Relaxed structures from a DFT study of Li on Zn's site next to N on O's site in InGaZnO4 (P2/m); Ga and Zn ordered in rows

They can include metastable forms, forms that only their symmetry keeps from distorting, and reference structures, such as a clean host or a free molecule. Many lattices were held, and may come from another functional. Learned potentials proposed many of the starting structures, and made any amorphous part.

A supercell with the defect (12 Ga, 12 In, 1 Li, 1 N, 47 O and 11 Zn atoms, charge +3, net moment 1 μB), relaxed in r2SCAN:
84
Lattice="1.6403 4.7527 -8.5799 1.5974 -6.6892 -8.6074 -9.9304 5.6838 -0.0275" pbc="T T T"
Ga -1.726 0.914 -17.131
O -0.063 -0.005 -16.915
O -4.943 2.828 -16.864
O -1.747 0.905 -15.012
O -6.616 3.78 -14.917
Ga -4.982 2.848 -14.771
Zn -0.033 -0.043 -14.69
O -3.359 -0.054 -12.779
O -4.973 2.823 -12.789
O -6.6 5.655 -12.785
O 1.562 -2.853 -12.673
O 0.003 -0.111 -12.729
O -1.799 2.779 -12.571
In -5.133 0.848 -11.872
In -1.636 0.838 -11.731
In 1.632 0.902 -11.682
In -6.687 3.755 -11.685
In -3.406 3.804 -11.655
In -0.034 -1.939 -11.533
O -6.679 7.558 -10.65
O -0.082 -3.881 -10.595
O -5.08 -0.97 -10.555
O -1.736 -0.947 -10.61
O -6.707 1.849 -10.598
O -5.009 4.684 -10.57
O 1.619 -0.949 -10.497
O -0.059 1.835 -10.536
O -3.697 1.761 -10.427
O -1.796 4.634 -10.366
N -4.161 2.047 -9.216
O -4.96 1.049 -8.65
Ga -6.764 1.911 -8.66
Zn -6.644 7.605 -8.689
Zn 0.005 -3.771 -8.622
Ga -4.977 -1.032 -8.64
Zn -1.719 -0.906 -8.624
Ga -0.009 1.851 -8.589
Zn -5.183 4.811 -8.649
Ga -1.412 4.873 -8.562
Ga 1.562 -0.941 -8.545
O -3.383 -1.962 -8.416
O -6.775 3.753 -8.395
O -8.323 6.62 -8.351
O -0.035 -1.862 -8.256
O -8.273 0.9 -8.314
O 0.039 3.744 -8.34
O -1.582 0.971 -8.194
O -4.946 6.688 -8.237
Li -2.756 2.27 -7.997
O -1.896 4.567 -6.699
O -5.024 -0.891 -6.547
O -6.63 1.813 -6.542
O -4.868 4.715 -6.492
O -8.346 4.679 -6.44
O 0.056 -3.817 -6.333
O -1.669 -0.961 -6.254
O -0.07 1.881 -6.333
O -3.274 1.993 -6.282
O -6.56 7.639 -6.253
Ga -8.253 0.905 -6.156
Ga -0.031 -1.924 -6.121
Ga -1.646 0.921 -6.073
Zn -6.655 3.749 -6.059
Zn -8.293 6.631 -6.118
Ga -4.954 6.654 -6.143
Zn -3.375 -1.907 -6.035
Zn -4.953 0.988 -5.975
Zn 0.008 3.793 -6.034
Ga -3.374 3.801 -5.84
O -0.058 -1.959 -4.182
O -1.773 0.896 -4.121
O -6.569 3.798 -4.087
O -8.355 6.585 -4.135
O -4.947 0.958 -4.023
O -3.334 3.83 -4.025
In -1.694 -1.016 -3.054
In -0.053 1.882 -3.077
In -8.321 4.694 -3.113
In -6.639 1.888 -3.038
In -3.337 1.877 -2.948
In -5.004 4.754 -2.929
O -0.063 -0.042 -2.057
O -4.983 2.817 -1.873
Zn -9.847 5.678 -0.13

A supercell with the defect (12 Ga, 12 In, 1 Li, 1 N, 47 O and 11 Zn atoms, charge +3, net moment 1 μB), relaxed in HSE06:
84
Lattice="1.6403 4.7527 -8.5799 1.5974 -6.6892 -8.6074 -9.9304 5.6838 -0.0275" pbc="T T T"
Ga -1.723 0.911 -17.143
O -0.066 -0.011 -16.92
O -4.941 2.833 -16.87
O -1.751 0.905 -15.005
O -6.604 3.79 -14.909
Ga -4.979 2.85 -14.761
Zn -0.031 -0.034 -14.691
O -3.364 -0.043 -12.769
O -4.971 2.819 -12.776
O -6.6 5.656 -12.777
O 1.565 -2.85 -12.665
O 0.007 -0.106 -12.724
O -1.802 2.78 -12.548
In -5.134 0.85 -11.854
In -1.628 0.835 -11.744
In 1.636 0.904 -11.684
In -6.687 3.758 -11.687
In -3.407 3.808 -11.646
In -0.033 -1.938 -11.544
O -6.677 7.558 -10.657
O -0.086 -3.876 -10.614
O -5.07 -0.982 -10.557
O -1.735 -0.947 -10.63
O -6.718 1.859 -10.605
O -5.011 4.687 -10.577
O 1.615 -0.946 -10.508
O -0.056 1.836 -10.549
O -3.726 1.765 -10.411
O -1.795 4.638 -10.36
N -4.167 2.016 -9.198
O -4.986 1.043 -8.674
Ga -6.78 1.919 -8.672
Zn -5.198 4.817 -8.652
Zn -6.643 7.606 -8.69
Zn 0 -3.767 -8.635
Ga -4.979 -1.052 -8.648
Zn -1.715 -0.907 -8.639
Ga 1.554 -0.938 -8.556
Ga -0.005 1.852 -8.61
Ga -1.41 4.869 -8.563
O -3.384 -1.968 -8.421
O -6.79 3.754 -8.404
O -8.332 6.617 -8.359
O -0.029 -1.859 -8.263
O -8.273 0.908 -8.32
O 0.035 3.739 -8.346
O -1.555 0.967 -8.191
O -4.935 6.691 -8.243
Li -2.762 2.216 -7.995
O -1.898 4.568 -6.705
O -5.025 -0.901 -6.542
O -6.637 1.815 -6.536
O -4.863 4.723 -6.48
O -8.35 4.68 -6.434
O 0.066 -3.808 -6.324
O -0.07 1.877 -6.306
O -3.266 1.99 -6.279
O -6.551 7.645 -6.257
O -1.657 -0.958 -6.24
Ga -0.023 -1.92 -6.112
Ga -8.25 0.91 -6.148
Ga -1.634 0.92 -6.061
Zn -8.291 6.631 -6.105
Ga -4.95 6.661 -6.136
Zn -3.37 -1.906 -6.025
Zn -4.958 0.981 -5.969
Zn -6.657 3.75 -6.049
Zn 0.016 3.789 -6.03
Ga -3.368 3.799 -5.849
O -0.055 -1.957 -4.172
O -1.775 0.893 -4.11
O -6.573 3.797 -4.073
O -8.346 6.588 -4.115
O -4.949 0.956 -4.011
O -3.334 3.83 -4.037
In -1.691 -1.015 -3.052
In -0.054 1.884 -3.082
In -8.32 4.695 -3.107
In -6.638 1.89 -3.035
In -3.337 1.879 -2.954
In -5.001 4.754 -2.942
O -0.062 -0.039 -2.067
O -4.976 2.821 -1.883
Zn -9.846 5.683 -0.137

A supercell with the defect (12 Ga, 12 In, 1 Li, 1 N, 47 O and 11 Zn atoms, charge +3, net moment 1 μB), relaxed in PBEsol:
84
Lattice="1.6403 4.7527 -8.5799 1.5974 -6.6892 -8.6074 -9.9304 5.6838 -0.0275" pbc="T T T"
Ga -1.726 0.912 -17.134
O -0.06 -0.003 -16.909
O -4.946 2.823 -16.863
O -1.746 0.907 -15.012
O -6.618 3.78 -14.92
Ga -4.982 2.848 -14.769
Zn -0.035 -0.045 -14.688
O -3.36 -0.054 -12.777
O -4.974 2.824 -12.787
O -6.602 5.655 -12.781
O 1.562 -2.854 -12.676
O 0.003 -0.11 -12.73
O -1.798 2.781 -12.572
In -5.135 0.849 -11.872
In -1.634 0.838 -11.732
In 1.631 0.903 -11.68
In -6.687 3.755 -11.684
In -3.405 3.805 -11.653
In -0.034 -1.939 -11.537
O -0.084 -3.878 -10.593
O -5.08 -0.972 -10.557
O -1.737 -0.948 -10.609
O -6.712 1.85 -10.6
O -5.009 4.685 -10.567
O -6.678 7.557 -10.647
O 1.617 -0.95 -10.498
O -0.059 1.836 -10.535
O -3.71 1.768 -10.425
O -1.79 4.638 -10.369
N -4.159 2.038 -9.205
O -4.969 1.053 -8.657
Ga -6.773 1.914 -8.663
Zn -6.641 7.601 -8.69
Zn 0.004 -3.769 -8.623
Ga -4.978 -1.042 -8.643
Zn -1.717 -0.907 -8.626
Ga -0.007 1.85 -8.584
Zn -5.181 4.804 -8.648
Ga -1.409 4.877 -8.565
Ga 1.559 -0.941 -8.546
O -3.378 -1.963 -8.414
O -6.778 3.755 -8.389
O -0.038 -1.863 -8.254
O -8.278 0.9 -8.311
O 0.04 3.747 -8.335
O -8.318 6.62 -8.348
O -1.579 0.965 -8.193
O -4.947 6.684 -8.235
Li -2.745 2.28 -8.009
O -1.889 4.573 -6.691
O -5.021 -0.89 -6.55
O -6.63 1.813 -6.541
O -4.869 4.711 -6.498
O -8.345 4.681 -6.439
O 0.053 -3.817 -6.332
O -1.67 -0.963 -6.253
O -0.066 1.883 -6.34
O -3.276 1.991 -6.289
O -6.562 7.638 -6.251
Ga -8.254 0.905 -6.153
Ga -0.029 -1.923 -6.117
Ga -1.643 0.921 -6.075
Zn -6.656 3.747 -6.058
Zn -8.292 6.631 -6.116
Ga -4.953 6.654 -6.141
Zn -3.376 -1.907 -6.034
Zn -4.953 0.988 -5.977
Zn 0.005 3.795 -6.034
Ga -3.373 3.799 -5.843
O -0.058 -1.958 -4.178
O -1.769 0.897 -4.12
O -6.572 3.797 -4.089
O -8.358 6.585 -4.137
O -4.948 0.957 -4.026
O -3.335 3.828 -4.027
In -1.693 -1.015 -3.051
In -0.054 1.883 -3.076
In -8.321 4.693 -3.112
In -6.639 1.887 -3.038
In -3.336 1.876 -2.951
In -5.005 4.753 -2.935
O -0.06 -0.04 -2.053
O -4.983 2.817 -1.876
Zn -9.846 5.679 -0.129

A supercell with the defect (12 Ga, 12 In, 1 Li, 1 N, 47 O and 11 Zn atoms, charge +3, net moment 1 μB), relaxed in RPBE:
84
Lattice="1.6403 4.7527 -8.5799 1.5974 -6.6892 -8.6074 -9.9304 5.6838 -0.0275" pbc="T T T"
Ga -1.732 0.906 -17.126
O -0.063 -0.009 -16.92
O -4.941 2.821 -16.87
O -1.745 0.896 -15.001
O -6.629 3.771 -14.919
Ga -4.986 2.845 -14.776
Zn -0.035 -0.073 -14.688
O -3.362 -0.063 -12.773
O -4.978 2.819 -12.795
O -6.6 5.652 -12.785
O 1.553 -2.853 -12.675
O -0.002 -0.128 -12.729
O -1.799 2.774 -12.59
In -5.13 0.851 -11.866
In -1.641 0.837 -11.726
In 1.627 0.899 -11.691
In -6.688 3.751 -11.682
In -3.408 3.798 -11.669
In -0.035 -1.942 -11.508
O -0.081 -3.894 -10.583
O -1.74 -0.944 -10.59
O -6.702 1.839 -10.599
O -5.004 4.678 -10.569
O -6.686 7.557 -10.647
O -5.091 -0.952 -10.546
O 1.627 -0.949 -10.495
O -0.061 1.831 -10.544
O -3.664 1.782 -10.412
O -1.811 4.617 -10.375
N -4.127 2.089 -9.197
Ga -6.758 1.909 -8.661
Zn -6.634 7.589 -8.686
Zn 0.01 -3.772 -8.612
Ga -4.975 -1.022 -8.634
Zn -1.727 -0.885 -8.604
O -4.919 1.086 -8.619
Ga -0.02 1.845 -8.594
Zn -5.112 4.752 -8.639
Ga -1.424 4.871 -8.579
Ga 1.573 -0.942 -8.545
O -3.383 -1.965 -8.415
O -6.761 3.753 -8.396
O -8.326 6.623 -8.352
O -0.038 -1.856 -8.268
O -8.268 0.891 -8.317
O 0.03 3.744 -8.345
O -1.626 1.008 -8.221
O -4.941 6.659 -8.243
Li -2.71 2.388 -7.995
O -1.912 4.552 -6.706
O -5.026 -0.883 -6.548
O -6.633 1.812 -6.537
O -4.87 4.7 -6.494
O -8.343 4.677 -6.434
O 0.047 -3.825 -6.333
O -1.676 -0.956 -6.272
O -0.077 1.882 -6.338
O -3.281 2.004 -6.299
O -6.561 7.633 -6.256
Ga -8.254 0.9 -6.155
Ga -0.033 -1.924 -6.127
Ga -1.661 0.93 -6.083
Zn -6.654 3.745 -6.052
Zn -8.296 6.634 -6.124
Ga -4.955 6.643 -6.138
Zn -3.381 -1.912 -6.041
Zn -4.947 0.998 -5.987
Zn -0.015 3.802 -6.037
Ga -3.383 3.798 -5.815
O -0.064 -1.959 -4.19
O -1.784 0.895 -4.128
O -6.566 3.802 -4.082
O -8.356 6.583 -4.144
O -4.949 0.96 -4.032
O -3.335 3.83 -4.004
In -1.701 -1.019 -3.062
In -0.057 1.878 -3.087
In -8.324 4.693 -3.114
In -6.642 1.884 -3.033
In -3.341 1.868 -2.939
In -5.009 4.755 -2.908
O -0.07 -0.044 -2.059
O -4.99 2.812 -1.868
Zn -9.848 5.669 -0.134
